Relaxed crystal structures

Sm6SbO12 (R-3), relaxed in r2SCAN:
{"group": "R-3", "cell": {"a": 10.05, "c": 9.541}, "sites": [["Sm", "18f", 0.0529, 0.2607, 0.6505], ["Sb", "3a", 0, 0, 0], ["O", "18f", 0.0421, 0.2275, 0.4011], ["O", "18f", 0.043, 0.1895, 0.8912]]}

Ag6MoCl12 (R-3), relaxed in r2SCAN:
{"group": "R-3", "cell": {"a": 11.542, "c": 11.822}, "sites": [["Ag", "18f", 0.023, 0.2534, 0.6255], ["Mo", "3a", 0, 0, 0], ["Cl", "18f", 0.0078, 0.2124, 0.3847], ["Cl", "18f", 0.0283, 0.1777, 0.8867]]}

Ag6BiF12 (R-3), relaxed in r2SCAN:
{"group": "R-3", "cell": {"a": 10.398, "c": 9.461}, "sites": [["Ag", "18f", 0.0368, 0.2507, 0.6435], ["Bi", "3a", 0, 0, 0], ["F", "18f", 0.0096, 0.2265, 0.3978], ["F", "18f", 0.0357, 0.1961, 0.8718]]}

Ag6VF12 (R-3), relaxed in r2SCAN:
{"group": "R-3", "cell": {"a": 10.065, "c": 9.719}, "sites": [["Ag", "18f", 0.0371, 0.2466, 0.6484], ["V", "3a", 0, 0, 0], ["F", "18f", 0.0178, 0.2289, 0.395], ["F", "18f", 0.0489, 0.1678, 0.8948]]}
